Relaxed crystal structures

Ag16HfTa14MoO48 (R3), relaxed in r2SCANh:
{"group": "R3", "cell": {"a": 11.035, "c": 27.483}, "sites": [["Ag", "3a", 0, 0, 0], ["Ag", "3a", 0, 0, 0.2493], ["Ag", "3a", 0, 0, 0.4986], ["Ag", "3a", 0, 0, 0.7484], ["Ag", "9b", 0.4985, -0.0008, -0.0011], ["Ag", "9b", 0.5035, 0.0016, 0.2496], ["Ag", "9b", 0.5009, -0.0012, 0.499], ["Ag", "9b", 0.4983, -0.0001, 0.7485], ["Mo", "3a", 0, 0, 0.1255], ["Ta", "3a", 0, 0, 0.3739], ["Hf", "3a", 0, 0, 0.6258], ["Ta", "3a", 0, 0, 0.8743], ["Ta", "9b", 0.5004, -0.0001, 0.1241], ["Ta", "9b", 0.5008, 0.0005, 0.3745], ["Ta", "9b", 0.4999, -0.0003, 0.6241], ["Ta", "9b", 0.4998, 0.0038, 0.8749], ["O", "9b", 0.1613, 0.0532, 0.082], ["O", "9b", 0.6701, 0.0547, 0.0835], ["O", "9b", 0.1663, 0.5576, 0.0811], ["O", "9b", 0.6656, 0.5559, 0.0811], ["O", "9b", 0.1711, 0.0511, 0.5803], ["O", "9b", 0.6661, 0.0567, 0.5805], ["O", "9b", 0.1663, 0.5553, 0.5813], ["O", "9b", 0.6651, 0.552, 0.5803], ["O", "9b", 0.1075, 0.1604, 0.1626], ["O", "9b", 0.6085, 0.1665, 0.1649], ["O", "9b", 0.1105, 0.6658, 0.1654], ["O", "9b", 0.6145, 0.6705, 0.1629], ["O", "9b", 0.1214, 0.1734, 0.6669], ["O", "9b", 0.6111, 0.1668, 0.6645], ["O", "9b", 0.1118, 0.6651, 0.6649], ["O", "9b", 0.6113, 0.6667, 0.6646]]}

Ag16PdTa14WO48 (R-3), relaxed in r2SCANh:
{"group": "R-3", "cell": {"a": 11.007, "c": 27.356}, "sites": [["Ag", "6c", 0, 0, 0.1243], ["Ag", "6c", 0, 0, 0.3753], ["Ag", "18f", 0.0015, 0.4994, 0.1249], ["Ag", "18f", 0.002, 0.5022, 0.6255], ["Pd", "3a", 0, 0, 0], ["Ta", "6c", 0, 0, 0.2501], ["Ta", "9d", 0.5, 0, 0.5], ["Ta", "9e", 0.5, 0, 0], ["Ta", "18f", 0.0056, 0.5042, 0.7486], ["W", "3b", 0, 0, 0.5], ["O", "18f", 0.0004, 0.2787, 0.8752], ["O", "18f", 0.0014, 0.2221, 0.6257], ["O", "18f", 0.0015, 0.2237, 0.1256], ["O", "18f", 0.0027, 0.2785, 0.3766], ["O", "18f", 0.0527, 0.1665, 0.2919], ["O", "18f", 0.0543, 0.1665, 0.7917], ["O", "18f", 0.0542, 0.8875, 0.0414], ["O", "18f", 0.0587, 0.8958, 0.5406]]}

Ag16PdTa15O47F (P1), relaxed in r2SCANh:
{"group": "P1", "cell": {"a": 11.147, "b": 11.144, "c": 11.11, "alpha": 59.43, "beta": 59.45, "gamma": 59.18}, "sites": [["Pd", "1a", -0.0032, -0.0052, 0.0039], ["Ta", "1a", 0.4982, -0.0003, 0.0016], ["Ta", "1a", -0.0022, 0.499, 0.0012], ["Ta", "1a", 0.0021, 0.0021, 0.4979], ["Ta", "1a", 0.5015, 0.5026, -0.0021], ["Ta", "1a", 0.4978, 0, 0.5012], ["Ta", "1a", -0.0017, 0.4987, 0.5025], ["Ta", "1a", 0.5078, 0.5081, 0.4917], ["Ta", "1a", 0.2512, 0.2529, 0.2478], ["Ta", "1a", 0.752, 0.2443, 0.2492], ["Ta", "1a", 0.2474, 0.7512, 0.248], ["Ta", "1a", 0.2639, 0.2582, 0.7393], ["Ta", "1a", 0.7548, 0.7547, 0.2454], ["Ta", "1a", 0.751, 0.2459, 0.7551], ["Ta", "1a", 0.2469, 0.7518, 0.7523], ["Ta", "1a", 0.7507, 0.7536, 0.7479], ["Ag", "1a", 0.1229, 0.1231, 0.1253], ["Ag", "1a", 0.6261, 0.1262, 0.1253], ["Ag", "1a", 0.1275, 0.6246, 0.1248], ["Ag", "1a", 0.1235, 0.1234, 0.6275], ["Ag", "1a", 0.6243, 0.6241, 0.1242], ["Ag", "1a", 0.6308, 0.1244, 0.6245], ["Ag", "1a", 0.1269, 0.6263, 0.6236], ["Ag", "1a", 0.6248, 0.6253, 0.6256], ["Ag", "1a", 0.3755, 0.3765, 0.373], ["Ag", "1a", 0.8751, 0.3743, 0.3756], ["Ag", "1a", 0.3733, 0.877, 0.3747], ["Ag", "1a", 0.376, 0.3788, 0.8744], ["Ag", "1a", 0.8777, 0.8732, 0.3747], ["Ag", "1a", 0.8689, 0.3791, 0.8763], ["Ag", "1a", 0.3696, 0.8755, 0.8769], ["Ag", "1a", 0.8775, 0.8749, 0.8743], ["O", "1a", 0.4017, 0.3479, 0.1252], ["O", "1a", 0.9013, 0.3472, 0.125], ["O", "1a", 0.4014, 0.8479, 0.1251], ["O", "1a", 0.4063, 0.3485, 0.6234], ["O", "1a", 0.908, 0.8447, 0.1233], ["O", "1a", 0.9014, 0.3473, 0.6256], ["O", "1a", 0.4016, 0.8477, 0.6251], ["O", "1a", 0.9016, 0.8479, 0.6255], ["O", "1a", 0.1229, 0.4035, 0.3468], ["O", "1a", 0.6259, 0.4026, 0.3465], ["O", "1a", 0.1232, 0.9023, 0.3477], ["O", "1a", 0.1202, 0.3992, 0.847], ["O", "1a", 0.624, 0.9049, 0.3454], ["O", "1a", 0.6234, 0.4031, 0.8471], ["O", "1a", 0.1212, 0.9045, 0.8457], ["O", "1a", 0.6217, 0.9042, 0.8463], ["O", "1a", 0.3456, 0.1262, 0.404], ["O", "1a", 0.8471, 0.1256, 0.4033], ["O", "1a", 0.349, 0.6262, 0.4015], ["O", "1a", 0.3417, 0.1259, 0.9052], ["O", "1a", 0.8472, 0.6273, 0.4026], ["O", "1a", 0.8433, 0.1253, 0.9074], ["O", "1a", 0.3462, 0.6248, 0.9038], ["O", "1a", 0.8453, 0.6267, 0.9039], ["O", "1a", 0.098, 0.1521, 0.3749], ["O", "1a", 0.5949, 0.153, 0.3787], ["O", "1a", 0.0999, 0.6478, 0.3794], ["F", "1a", 0.094, 0.1525, 0.8765], ["O", "1a", 0.6008, 0.6567, 0.3711], ["O", "1a", 0.5949, 0.1531, 0.8734], ["O", "1a", 0.0999, 0.6478, 0.8726], ["O", "1a", 0.5971, 0.6526, 0.875], ["O", "1a", 0.376, 0.0965, 0.1534], ["O", "1a", 0.875, 0.0921, 0.1569], ["O", "1a", 0.3763, 0.5956, 0.1538], ["O", "1a", 0.3729, 0.0954, 0.6569], ["O", "1a", 0.877, 0.5973, 0.1524], ["O", "1a", 0.8759, 0.0963, 0.6535], ["O", "1a", 0.3775, 0.5981, 0.6513], ["O", "1a", 0.8756, 0.5962, 0.654], ["O", "1a", 0.1532, 0.3726, 0.0959], ["O", "1a", 0.6523, 0.3732, 0.0977], ["O", "1a", 0.1534, 0.8711, 0.0961], ["O", "1a", 0.1523, 0.3679, 0.6009], ["O", "1a", 0.6538, 0.8748, 0.0951], ["O", "1a", 0.654, 0.3746, 0.5968], ["O", "1a", 0.1532, 0.8731, 0.5964], ["O", "1a", 0.6528, 0.8735, 0.5964]]}

Ag16AuTa15O48 (R-3), relaxed in r2SCANh:
{"group": "R-3", "cell": {"a": 11.021, "c": 27.397}, "sites": [["Ag", "6c", 0, 0, 0.1242], ["Ag", "6c", 0, 0, 0.375], ["Ag", "18f", 0.0001, 0.4998, 0.125], ["Ag", "18f", 0.001, 0.4993, 0.3746], ["Au", "3a", 0, 0, 0], ["Ta", "3b", 0, 0, 0.5], ["Ta", "6c", 0, 0, 0.2499], ["Ta", "9d", 0.5, 0, 0.5], ["Ta", "9e", 0.5, 0, 0], ["Ta", "18f", 0.0015, 0.501, 0.7497], ["O", "18f", 0, 0.2218, 0.1249], ["O", "18f", 0.0001, 0.7217, 0.1251], ["O", "18f", 0.0001, 0.7221, 0.6248], ["O", "18f", 0, 0.7782, 0.375], ["O", "18f", 0.0477, 0.8824, 0.0414], ["O", "18f", 0.0553, 0.1667, 0.2917], ["O", "18f", 0.0551, 0.1666, 0.7917], ["O", "18f", 0.0569, 0.8893, 0.5418]]}

Ag16UHfTa14O48 (R3), relaxed in r2SCANh:
{"group": "R3", "cell": {"a": 11.072, "c": 27.617}, "sites": [["Ag", "3a", 0, 0, 0], ["Ag", "3a", 0, 0, 0.2503], ["Ag", "3a", 0, 0, 0.5003], ["Ag", "3a", 0, 0, 0.7511], ["Ag", "9b", 0.4959, -0.0047, -0.0002], ["Ag", "9b", 0.5047, 0.0047, 0.2502], ["Ag", "9b", 0.4965, -0.0053, 0.5001], ["Ag", "9b", 0.5045, 0.0054, 0.75], ["U", "3a", 0, 0, 0.1235], ["Ta", "3a", 0, 0, 0.3743], ["Hf", "3a", 0, 0, 0.6236], ["Ta", "3a", 0, 0, 0.8745], ["Ta", "9b", 0.4975, -0.0043, 0.1265], ["Ta", "9b", 0.4959, -0.0111, 0.3749], ["Ta", "9b", 0.4976, -0.0042, 0.6265], ["Ta", "9b", 0.4986, 0.0004, 0.8777], ["O", "9b", 0.1692, 0.0451, 0.0798], ["O", "9b", 0.6718, 0.0577, 0.085], ["O", "9b", 0.1659, 0.5608, 0.0818], ["O", "9b", 0.6622, 0.552, 0.0804], ["O", "9b", 0.1694, 0.046, 0.5802], ["O", "9b", 0.6715, 0.0577, 0.5848], ["O", "9b", 0.1659, 0.5606, 0.5818], ["O", "9b", 0.662, 0.5512, 0.5805], ["O", "9b", 0.1245, 0.1706, 0.1665], ["O", "9b", 0.6054, 0.1662, 0.1657], ["O", "9b", 0.1101, 0.6631, 0.1674], ["O", "9b", 0.6151, 0.6724, 0.1629], ["O", "9b", 0.1233, 0.1704, 0.6664], ["O", "9b", 0.6062, 0.1662, 0.6657], ["O", "9b", 0.1108, 0.6632, 0.6674], ["O", "9b", 0.6143, 0.6714, 0.6632]]}

Ag16PtUTa14O48 (R-3), relaxed in r2SCANh:
{"group": "R-3", "cell": {"a": 11.045, "c": 27.494}, "sites": [["Ag", "6c", 0, 0, 0.1256], ["Ag", "6c", 0, 0, 0.3753], ["Ag", "18f", 0.0025, 0.5001, 0.875], ["Ag", "18f", 0.0027, 0.4999, 0.3749], ["Pt", "3a", 0, 0, 0], ["U", "3b", 0, 0, 0.5], ["Ta", "6c", 0, 0, 0.25], ["Ta", "9d", 0.5, 0, 0.5], ["Ta", "9e", 0.5, 0, 0], ["Ta", "18f", 0.0093, 0.5063, 0.7476], ["O", "18f", 0.0013, 0.7791, 0.3757], ["O", "18f", 0.0023, 0.7221, 0.6264], ["O", "18f", 0.0016, 0.7227, 0.1256], ["O", "18f", 0.0019, 0.78, 0.8757], ["O", "18f", 0.0502, 0.878, 0.5435], ["O", "18f", 0.0501, 0.8853, 0.0412], ["O", "18f", 0.0573, 0.1668, 0.2915], ["O", "18f", 0.0568, 0.1668, 0.7916]]}

Ag15CuTa15NbO48 (R3), relaxed in r2SCANh:
{"group": "R3", "cell": {"a": 10.992, "c": 27.493}, "sites": [["Ag", "3a", 0, 0, 0], ["Ag", "3a", 0, 0, 0.2491], ["Cu", "3a", 0, 0, 0.5008], ["Ag", "3a", 0, 0, 0.7502], ["Ag", "9b", 0.4996, -0.0005, -0.0006], ["Ag", "9b", 0.5008, 0.0011, 0.2498], ["Ag", "9b", 0.5011, -0.0004, 0.4993], ["Ag", "9b", 0.4993, -0.0013, 0.7491], ["Nb", "3a", 0, 0, 0.1272], ["Ta", "3a", 0, 0, 0.3736], ["Ta", "3a", 0, 0, 0.6269], ["Ta", "3a", 0, 0, 0.8737], ["Ta", "9b", 0.4978, -0.0047, 0.1248], ["Ta", "9b", 0.4998, 0.0017, 0.3758], ["Ta", "9b", 0.4996, -0.0014, 0.6243], ["Ta", "9b", 0.5012, 0.0052, 0.8753], ["O", "9b", 0.1657, 0.0542, 0.0816], ["O", "9b", 0.6673, 0.053, 0.0832], ["O", "9b", 0.1664, 0.5527, 0.0804], ["O", "9b", 0.6652, 0.5547, 0.0816], ["O", "9b", 0.1657, 0.0517, 0.5828], ["O", "9b", 0.6657, 0.0527, 0.5801], ["O", "9b", 0.1672, 0.5555, 0.5815], ["O", "9b", 0.6677, 0.5562, 0.5815], ["O", "9b", 0.1145, 0.1689, 0.1648], ["O", "9b", 0.6109, 0.1642, 0.1652], ["O", "9b", 0.1301, 0.6661, 0.1653], ["O", "9b", 0.6159, 0.6682, 0.1646], ["O", "9b", 0.1139, 0.1666, 0.6661], ["O", "9b", 0.6129, 0.1673, 0.6638], ["O", "9b", 0.1106, 0.6667, 0.665], ["O", "9b", 0.6114, 0.6674, 0.6647]]}

Ag15CuTa15NbO48 (P1), relaxed in r2SCANh:
{"group": "P1", "cell": {"a": 11.159, "b": 11.131, "c": 11.16, "alpha": 59.15, "beta": 59.27, "gamma": 59.16}, "sites": [["Nb", "1a", 0.0052, 0.0024, -0.0092], ["Ta", "1a", 0.4995, -0.0035, 0.0004], ["Ta", "1a", -0.0003, 0.5053, -0.0019], ["Ta", "1a", 0.0045, 0, 0.4947], ["Ta", "1a", 0.5056, 0.5001, -0.0067], ["Ta", "1a", 0.4968, 0.0078, 0.4981], ["Ta", "1a", 0.0036, 0.4951, 0.4993], ["Ta", "1a", 0.5039, 0.5029, 0.4918], ["Ta", "1a", 0.2531, 0.2506, 0.246], ["Ta", "1a", 0.7581, 0.2473, 0.2446], ["Ta", "1a", 0.2501, 0.7438, 0.2506], ["Ta", "1a", 0.2537, 0.2554, 0.7451], ["Ta", "1a", 0.7524, 0.7536, 0.2494], ["Ta", "1a", 0.75, 0.2464, 0.7474], ["Ta", "1a", 0.2569, 0.747, 0.7455], ["Ta", "1a", 0.7528, 0.7514, 0.7449], ["Ag", "1a", 0.1277, 0.1236, 0.1221], ["Ag", "1a", 0.6274, 0.1238, 0.1221], ["Ag", "1a", 0.1246, 0.6254, 0.1255], ["Ag", "1a", 0.1246, 0.1255, 0.6232], ["Ag", "1a", 0.6275, 0.6264, 0.1218], ["Ag", "1a", 0.6247, 0.1253, 0.6252], ["Ag", "1a", 0.125, 0.6248, 0.6249], ["Ag", "1a", 0.6275, 0.6264, 0.6217], ["Cu", "1a", 0.4283, 0.375, 0.3216], ["Ag", "1a", 0.8745, 0.377, 0.3744], ["Ag", "1a", 0.3752, 0.8758, 0.3742], ["Ag", "1a", 0.3748, 0.3725, 0.8757], ["Ag", "1a", 0.8744, 0.8728, 0.375], ["Ag", "1a", 0.8784, 0.3757, 0.8714], ["Ag", "1a", 0.3734, 0.8771, 0.8757], ["Ag", "1a", 0.8738, 0.8751, 0.8761], ["O", "1a", 0.4051, 0.3436, 0.1231], ["O", "1a", 0.9039, 0.3456, 0.1254], ["O", "1a", 0.403, 0.8431, 0.1234], ["O", "1a", 0.4042, 0.3471, 0.6225], ["O", "1a", 0.9031, 0.8467, 0.1231], ["O", "1a", 0.902, 0.3459, 0.625], ["O", "1a", 0.4035, 0.8474, 0.6244], ["O", "1a", 0.9036, 0.846, 0.6241], ["O", "1a", 0.1275, 0.4026, 0.3472], ["O", "1a", 0.6269, 0.4073, 0.3441], ["O", "1a", 0.1256, 0.9027, 0.3466], ["O", "1a", 0.1264, 0.4041, 0.8478], ["O", "1a", 0.6277, 0.9068, 0.3476], ["O", "1a", 0.6239, 0.4045, 0.8463], ["O", "1a", 0.1259, 0.9052, 0.8458], ["O", "1a", 0.6271, 0.9025, 0.848], ["O", "1a", 0.3446, 0.1217, 0.4032], ["O", "1a", 0.8436, 0.124, 0.4053], ["O", "1a", 0.3458, 0.6284, 0.4062], ["O", "1a", 0.3489, 0.1249, 0.9013], ["O", "1a", 0.849, 0.624, 0.4014], ["O", "1a", 0.848, 0.1261, 0.9029], ["O", "1a", 0.3451, 0.6274, 0.9066], ["O", "1a", 0.8479, 0.6243, 0.9009], ["O", "1a", 0.0933, 0.1552, 0.3758], ["O", "1a", 0.5791, 0.1719, 0.3754], ["O", "1a", 0.0946, 0.6526, 0.3813], ["O", "1a", 0.0966, 0.1522, 0.8826], ["O", "1a", 0.5956, 0.6553, 0.3802], ["O", "1a", 0.5966, 0.1518, 0.8789], ["O", "1a", 0.0957, 0.6555, 0.8769], ["O", "1a", 0.5924, 0.6566, 0.8785], ["O", "1a", 0.3696, 0.0961, 0.1538], ["O", "1a", 0.8712, 0.0931, 0.1589], ["O", "1a", 0.3752, 0.5784, 0.1709], ["O", "1a", 0.3683, 0.0976, 0.6554], ["O", "1a", 0.8704, 0.5986, 0.1531], ["O", "1a", 0.8737, 0.0946, 0.6548], ["O", "1a", 0.375, 0.594, 0.6573], ["O", "1a", 0.8678, 0.5987, 0.6527], ["O", "1a", 0.1501, 0.3773, 0.0988], ["O", "1a", 0.6589, 0.375, 0.0911], ["O", "1a", 0.1538, 0.8675, 0.1001], ["O", "1a", 0.1479, 0.375, 0.6028], ["O", "1a", 0.6485, 0.8756, 0.1017], ["O", "1a", 0.6516, 0.3735, 0.5989], ["O", "1a", 0.152, 0.8748, 0.5986], ["O", "1a", 0.6494, 0.8828, 0.597]]}
